Relaxed structures from a DFT study of Si on C's site near the interface of SiO2 on the polar faces of 4H-SiC

They can include metastable forms and reference structures, such as a clean host or a free molecule. Learned potentials proposed many of the starting structures, and made any amorphous part.

A periodic cell (C181H16O126Si241), relaxed in HSE06:
564
Lattice="10.6704 11.089 0 -11.524 11.089 0 -0.8096 0.6209 25.9901" pbc="T T T"
C 4.059 4.633 0.513
C 3.631 15.724 0.513
C 3.167 7.623 0.639
C 2.74 18.713 0.637
C 0.969 5.299 0.737
C -4.942 6.863 0.713
C 6.154 6.862 0.715
C -2.824 9.03 0.714
C 8.271 9.029 0.716
C -3.562 12.136 0.74
C 7.537 12.133 0.746
C -6.593 12.722 0.659
C 4.506 12.724 0.664
C 0.543 16.388 0.732
C 1.885 2.38 0.775
C -1.084 3.052 0.81
C -1.914 6.066 0.818
C 0.182 8.289 0.815
C -5.794 9.817 0.792
C 5.303 9.817 0.794
C -8.781 10.559 0.774
C 2.318 10.559 0.771
C -0.673 11.202 0.778
C 10.424 11.198 0.789
C 1.46 13.469 0.771
C -1.51 14.14 0.8
C -4.493 14.978 0.789
C 6.605 14.978 0.789
C -2.34 17.155 0.813
C -0.245 19.377 0.815
Si 2.751 5.85 1.181
Si -7.899 13.987 1.244
Si 3.199 13.988 1.244
Si 2.324 16.941 1.18
Si -6.222 8.086 1.341
Si 4.874 8.085 1.342
Si -4.065 10.327 1.279
Si 7.032 10.325 1.284
Si -5.789 16.217 1.303
Si 5.308 16.218 1.301
Si 0.607 3.579 1.401
Si -2.362 4.32 1.403
Si -0.227 6.584 1.446
Si -3.244 7.321 1.358
Si 1.894 8.818 1.353
Si -1.116 9.5 1.387
Si -7.065 11.043 1.372
Si 4.033 11.043 1.373
Si -10.065 11.75 1.396
Si 1.032 11.75 1.391
Si -4.929 13.264 1.36
Si 6.17 13.264 1.362
Si 0.179 14.668 1.394
Si -2.788 15.408 1.398
Si -0.654 17.672 1.444
Si -3.671 18.408 1.357
Si 1.467 19.906 1.354
Si -1.544 20.585 1.391
Si -1.893 12.454 1.507
Si 9.205 12.452 1.514
C 2.75 5.842 3.13
C 2.323 16.932 3.129
C -3.222 7.319 3.239
C -6.221 8.072 3.222
C 4.876 8.072 3.223
C 1.904 8.805 3.239
C -4.064 10.313 3.196
C 7.033 10.312 3.199
C -7.063 11.036 3.248
C 4.034 11.036 3.248
C -4.932 13.24 3.243
C 6.167 13.24 3.245
C -7.905 13.987 3.169
C 3.192 13.988 3.168
C -5.798 16.2 3.2
C 5.3 16.201 3.2
C -3.649 18.407 3.238
C 1.477 19.894 3.239
C 0.619 3.609 3.275
C -2.363 4.358 3.272
C -0.222 6.572 3.297
C -1.099 9.521 3.265
C -10.056 11.757 3.271
C 1.041 11.757 3.267
C -1.924 12.477 3.339
C 9.175 12.476 3.344
C 0.191 14.698 3.269
C -2.79 15.446 3.268
C -0.649 17.66 3.296
C -1.526 20.608 3.268
Si 2.341 4.126 3.827
Si 4.446 6.34 3.826
Si -4.507 8.572 3.837
Si 6.59 8.571 3.838
Si -6.216 14.476 3.846
Si 4.881 14.477 3.845
Si 1.913 15.216 3.823
Si 4.02 17.431 3.825
Si 0.21 1.895 3.928
Si -0.653 4.844 3.897
Si -3.661 5.596 3.857
Si 1.497 7.071 3.854
Si -1.517 7.805 3.892
Si -7.492 9.307 3.868
Si 3.605 9.307 3.869
Si 0.617 10.026 3.883
Si 8.725 10.75 3.904
Si -2.373 10.75 3.902
Si -5.354 11.518 3.864
Si 5.743 11.518 3.866
Si -8.34 12.268 3.861
Si 2.757 12.269 3.86
Si -0.218 12.985 3.923
Si -3.228 13.722 3.893
Si 7.871 13.722 3.895
Si -1.081 15.932 3.895
Si -4.089 16.683 3.857
Si 1.069 18.161 3.854
Si -1.944 18.891 3.893
Si 0.191 21.114 3.885
C 2.343 4.126 5.735
C -3.657 5.597 5.746
C 4.451 6.342 5.726
C 1.493 7.072 5.745
C -4.509 8.567 5.733
C 6.588 8.565 5.734
C -6.213 14.47 5.744
C 4.884 14.472 5.742
C 1.914 15.217 5.731
C -4.085 16.685 5.746
C 4.025 17.434 5.726
C 1.065 18.163 5.746
C 0.201 1.898 5.798
C -0.655 4.85 5.772
C -1.513 7.809 5.771
C -7.491 9.305 5.759
C 3.606 9.304 5.76
C 0.62 10.03 5.775
C -2.375 10.755 5.78
C 8.725 10.755 5.779
C -5.355 11.506 5.753
C 5.742 11.506 5.755
C -8.34 12.263 5.761
C 2.756 12.264 5.76
C -0.229 12.988 5.793
C -3.229 13.722 5.771
C 7.871 13.722 5.77
C -1.083 15.939 5.771
C -1.941 18.896 5.772
C 0.194 21.119 5.775
Si 0.64 3.63 6.38
Si -2.37 4.362 6.37
Si 2.762 5.844 6.382
Si -0.216 6.58 6.369
Si -3.234 7.33 6.359
Si -6.213 8.068 6.367
Si 4.883 8.064 6.366
Si 1.906 8.796 6.385
Si -1.087 9.533 6.398
Si -4.083 10.277 6.393
Si 7.016 10.278 6.39
Si -7.061 11.027 6.388
Si 4.035 11.027 6.39
Si -10.042 11.758 6.402
Si 1.052 11.761 6.398
Si -1.947 12.485 6.384
Si 9.152 12.484 6.384
Si -4.94 13.227 6.374
Si 6.16 13.228 6.371
Si -7.912 13.982 6.386
Si 3.183 13.985 6.381
Si 0.212 14.719 6.378
Si -2.798 15.451 6.371
Si -5.797 16.2 6.359
Si 5.301 16.202 6.357
Si 2.334 16.935 6.379
Si -0.644 17.667 6.369
Si -3.662 18.416 6.361
Si 1.481 19.888 6.386
Si -1.513 20.62 6.397
C -2.365 4.361 8.245
C -5.371 5.116 8.238
C -0.211 6.585 8.242
C -3.235 7.338 8.232
C 6.159 13.221 8.248
C -2.795 15.448 8.246
C -5.799 16.201 8.24
C -0.639 17.672 8.242
C -3.664 18.423 8.234
C 0.645 3.631 8.255
C 2.759 5.843 8.279
C -6.21 8.067 8.259
C 4.885 8.059 8.256
C -9.189 8.8 8.273
C 1.904 8.793 8.27
C -1.086 9.539 8.28
C -4.084 10.281 8.282
C 7.02 10.282 8.276
C -7.062 11.023 8.281
C 4.033 11.022 8.289
C -10.044 11.761 8.289
C 1.046 11.766 8.282
C -1.95 12.482 8.254
C 9.151 12.481 8.254
C -4.946 13.216 8.254
C -7.911 13.976 8.282
C 3.182 13.983 8.274
C 0.217 14.72 8.255
C 2.331 16.935 8.274
C -1.51 20.625 8.278
Si -1.056 3.107 8.843
Si -1.934 6.12 8.816
Si -1.485 14.197 8.844
Si -4.534 14.947 8.829
Si 6.567 14.952 8.828
Si -2.362 17.206 8.82
Si 1.052 5.348 8.907
Si -4.932 6.836 8.882
Si -7.907 7.57 8.908
Si 3.188 7.568 8.915
Si 0.197 8.303 8.899
Si -2.799 9.05 8.9
Si -5.788 9.786 8.916
Si 5.32 9.773 8.901
Si -8.764 10.526 8.909
Si 2.313 10.52 8.897
Si -11.76 11.267 8.903
Si -0.666 11.27 8.906
Si -3.653 12.008 8.908
Si 7.448 12.009 8.908
Si -6.643 12.742 8.934
Si 4.459 12.759 8.917
Si -9.614 13.492 8.92
Si 1.482 13.494 8.919
Si -7.491 15.698 8.914
Si 3.607 15.705 8.911
Si 0.626 16.437 8.907
Si -5.361 17.919 8.887
Si -0.226 19.39 8.894
Si -3.224 20.135 8.898
C -1.043 3.094 10.701
C -1.935 6.127 10.66
C -1.476 14.184 10.703
C -4.543 14.933 10.677
C 6.561 14.944 10.677
C -2.362 17.211 10.666
C 1.049 5.344 10.814
C -4.929 6.836 10.776
C -7.901 7.575 10.809
C 3.19 7.566 10.823
C 0.191 8.297 10.788
C -2.799 9.051 10.794
C -5.788 9.786 10.818
C 5.33 9.764 10.793
C -8.767 10.529 10.795
C 2.292 10.518 10.775
C -11.762 11.274 10.793
C -0.673 11.282 10.797
C -3.654 12.011 10.812
C 7.455 12.015 10.817
C 4.458 12.772 10.832
C -9.617 13.501 10.823
C 1.479 13.506 10.826
C -7.487 15.697 10.819
C 3.611 15.712 10.814
C 0.624 16.433 10.815
C -5.359 17.914 10.784
C -0.225 19.382 10.78
C -3.22 20.132 10.789
C -6.647 12.739 10.859
Si -2.36 4.361 11.079
Si -2.795 15.446 11.083
Si 4.017 11.002 11.328
Si -1.506 1.427 11.446
Si 0.603 3.623 11.45
Si -5.323 5.1 11.379
Si -0.262 6.563 11.387
Si -3.213 7.305 11.379
Si -9.195 8.805 11.407
Si 1.891 8.79 11.43
Si -1.081 9.55 11.396
Si -4.079 10.281 11.434
Si 7.034 10.281 11.432
Si -10.05 11.767 11.4
Si 1.035 11.779 11.417
Si -1.952 12.517 11.441
Si -4.924 13.25 11.44
Si 6.188 13.262 11.44
Si -5.753 16.175 11.384
Si 2.335 16.946 11.444
Si -0.685 17.652 11.389
Si -3.642 18.389 11.382
Si -1.499 20.627 11.385
Si 2.761 5.839 11.452
Si -6.194 8.064 11.456
Si 4.896 8.051 11.471
Si -7.074 10.999 11.473
Si -7.925 13.989 11.493
Si 3.168 14.01 11.492
Si 0.169 14.714 11.455
C -2.338 4.362 12.8
C -2.794 15.431 12.805
C -5.273 5.096 13.257
C -0.304 6.523 13.285
C -3.193 7.277 13.273
C 1.826 8.734 13.312
C -9.205 8.809 13.277
C -1.076 9.569 13.268
C -4.082 10.276 13.322
C 7.114 10.264 13.315
C -10.041 11.771 13.256
C 0.974 11.812 13.282
C -5.701 16.134 13.264
C 2.346 16.994 13.345
C -0.712 17.622 13.288
C -3.622 18.356 13.277
C -1.464 20.631 13.252
C -1.499 1.453 13.422
C 0.564 3.627 13.4
C 2.776 5.839 13.355
C 4.93 7.975 13.421
C -6.173 8.06 13.396
C -7.075 10.979 13.396
C -1.996 12.547 13.404
C -4.913 13.254 13.368
C 6.258 13.332 13.374
C 0.117 14.723 13.414
C -7.943 14.003 13.453
C 3.127 14.125 13.45
Si 4.017 10.973 13.571
Si -0.897 4.802 13.834
Si -3.449 5.447 13.778
Si -1.501 7.822 13.838
Si -1.344 15.887 13.837
Si -3.892 16.523 13.785
Si -1.923 18.898 13.839
Si -2.703 2.918 13.858
Si 4.561 6.232 13.922
Si -6.542 6.309 13.911
Si 1.38 7.019 13.901
Si -10.454 10.049 13.873
Si 0.626 10.063 13.9
Si -2.379 10.776 13.922
Si 8.802 10.753 13.917
Si -3.194 13.975 13.857
Si 0.988 18.19 13.883
Si 0.234 1.876 13.985
Si 2.244 4.179 14.037
Si -4.431 8.526 13.952
Si 6.67 8.523 13.963
Si -7.534 9.217 14.024
Si -5.356 11.513 13.964
Si -8.359 12.233 13.953
Si -0.295 12.974 13.994
Si -6.177 14.477 13.953
Si 4.928 14.525 13.954
Si 1.79 15.356 14.028
Si 6.035 11.61 14.057
Si 2.54 12.482 14.082
Si 3.478 8.934 14.17
C -2.36 4.423 15.121
C -2.818 15.494 15.122
H 0.825 18.268 15.33
H 1.239 7.04 15.356
O -6.306 6.165 15.539
O -1.553 7.946 15.469
O -10.41 10.215 15.518
O 0.733 10.255 15.539
O 8.793 10.494 15.547
O -1.986 19.015 15.47
O 0.434 1.657 15.644
O 4.748 6.086 15.558
O -4.103 8.556 15.584
O 6.996 8.572 15.591
O -7.769 8.944 15.642
O -2.367 10.509 15.554
O -5.463 11.533 15.582
O -8.565 12.12 15.583
O -6.008 14.67 15.585
O 5.09 14.724 15.584
O 1.531 15.62 15.645
O 1.983 4.448 15.657
O 3.213 8.633 15.747
O 6.019 11.605 15.669
O 2.301 12.454 15.712
O -0.208 12.702 15.659
Si -2.61 8.999 16.122
Si -3.025 20.085 16.12
H -2.375 4.458 16.206
Si -9.987 11.634 16.211
H -2.838 15.532 16.208
Si 0.976 11.698 16.27
Si -6.368 15.934 16.527
Si 4.753 16.007 16.509
H -0.683 1.778 17.098
Si 2.367 5.017 17.13
Si -8.032 8.255 17.102
H -1.248 12.818 17.059
Si 1.959 16.241 17.085
O 1.999 17.853 17.083
Si -5.333 11.836 17.151
Si 5.862 11.867 17.231
O 2.376 6.623 17.269
Si 3.003 8.113 17.26
O -4.114 12.87 17.352
O -7.668 15.55 17.409
O 3.438 15.67 17.382
O 7.014 12.946 17.513
O -4.827 5.268 17.643
O -2.341 8.94 17.69
O -6.67 12.545 17.749
O 4.462 12.557 17.699
O -5.295 16.33 17.662
O -2.787 20.032 17.69
O -6.58 8.185 17.79
O -9.866 11.501 17.813
O 4.479 8.154 17.903
O -5.06 10.404 17.871
O 6.02 10.407 17.929
O 1.145 11.463 17.854
O -1.053 1.536 17.956
O -1.552 12.646 17.961
O 2.01 9.04 18.137
O -9.027 9.106 18.054
O 1.464 4.416 18.326
O 1.074 15.689 18.321
Si -2.958 13.254 18.411
Si 8.254 13.28 18.466
O -2.844 14.877 18.529
O -2.269 3.809 18.552
Si -5.533 9.056 18.638
Si 5.541 9.062 18.702
O -2.598 17.583 18.735
O -2.12 6.501 18.768
Si -2.714 8 18.946
Si -9.615 10.33 18.935
Si -3.148 19.094 18.949
O -4.326 8.053 19.013
Si 1.432 10.302 18.973
Si 4.108 13.305 19.102
O -4.757 19.17 19.073
Si -5.213 5.029 19.239
Si -6.976 13.275 19.168
O 2.546 13.688 19.244
Si -5.676 16.105 19.26
O -8.537 13.629 19.374
O -6.059 14.552 19.445
O 5.027 14.576 19.401
Si -2.369 5.089 19.533
Si -2.856 16.172 19.501
Si 1.451 14.8 19.636
Si 1.861 3.638 19.7
H -6.248 5.941 19.716
O 0.032 10.02 19.707
H -6.733 16.998 19.723
O -0.351 21.136 19.667
O -3.376 12.558 19.809
O 7.842 12.58 19.858
O -6.23 9.514 20.008
O -3.869 5.201 20.125
O 4.841 9.541 20.061
O -4.335 16.322 20.142
O -8.568 10.651 20.152
O 2.488 10.666 20.168
O 4.526 12.242 20.235
O 0.089 14.11 20.177
O 0.508 2.963 20.277
O -2.109 8.634 20.286
O -6.516 12.208 20.278
O -2.481 19.725 20.263
O -1.309 4.861 20.724
Si -7.023 10.737 20.675
Si 4.035 10.78 20.683
O -1.756 15.951 20.655
Si -1.418 20.793 20.832
O 2.407 4.653 20.872
Si -1.046 9.699 20.858
O 2.014 15.733 20.866
Si -2.866 12.272 21.306
Si -0.946 14.698 21.288
Si -0.515 3.603 21.371
O -1.869 10.995 21.357
O 9.289 10.987 21.382
Si 8.286 12.26 21.361
O -1.989 13.566 21.742
O -1.552 2.478 21.846
O 1.053 6.707 21.769
O 0.64 17.778 21.756
O -0.277 9.007 22.103
O -0.645 20.089 22.067
Si 1.662 5.26 22.184
O -6.574 10.666 22.231
O 4.488 10.742 22.237
O -4.186 12.048 22.234
O 6.934 12.02 22.239
Si 1.239 16.327 22.167
O 0.433 4.234 22.543
O -0.007 15.306 22.48
Si 0.187 7.631 22.778
Si -0.217 18.712 22.762
Si -5.481 11.527 23.079
Si 5.623 11.541 23.087
O -1.126 6.778 23.229
O -1.539 17.873 23.221
O 2.561 5.524 23.501
O 2.115 16.583 23.503
O -6.317 12.65 23.851
O 4.823 12.679 23.876
O 0.731 18.999 24.048
O -2.265 4.455 24.134
O 1.142 7.916 24.059
O -2.689 15.551 24.127
O -7.42 14.787 24.238
O 3.685 14.79 24.246
O -6.021 5.996 24.327
O -7.16 8.188 24.288
O -4.42 8.249 24.303
O 3.933 8.177 24.288
O 6.148 10.637 24.305
O -4.932 10.654 24.31
O -1.768 13.12 24.338
O -6.437 17.078 24.333
O -4.846 19.332 24.307
O -1.318 2.035 24.369
O -8.718 10.116 24.352
O 2.378 10.11 24.351
O -2.386 10.378 24.361
O -11.103 11.232 24.361
O 0.002 11.254 24.353
O -8.91 12.672 24.388
O 2.212 12.663 24.382
O -2.825 21.477 24.364
Si -1.506 5.869 24.499
Si -1.927 16.964 24.491
Si -7.838 16.266 24.617
Si 3.252 16.266 24.616
Si -5.778 7.517 24.837
Si 5.319 7.513 24.84
Si -8.655 8.563 24.779
Si 2.438 8.557 24.782
Si -7.457 13.293 24.767
Si 3.656 13.297 24.774
Si -3.782 9.676 24.852
Si 7.308 9.674 24.854
Si -9.603 11.319 24.924
Si 1.502 11.32 24.92
Si -1.464 11.63 24.908
Si 9.633 11.625 24.922
Si -2.293 3.12 25.081
Si -2.727 14.211 25.068
O -0.098 5.662 25.317
O -0.521 16.752 25.312
O -2.543 6.759 25.376
O -4.079 13.235 25.356
O 7.033 13.224 25.363
O -2.961 17.854 25.372
H 0.991 3.009 25.671
H -0.647 8.864 25.711
H -6.634 10.449 25.69
H 4.464 10.448 25.692
H 0.569 14.099 25.667
H -5.272 15.587 25.685
H 5.828 15.586 25.685
H -1.075 19.954 25.711
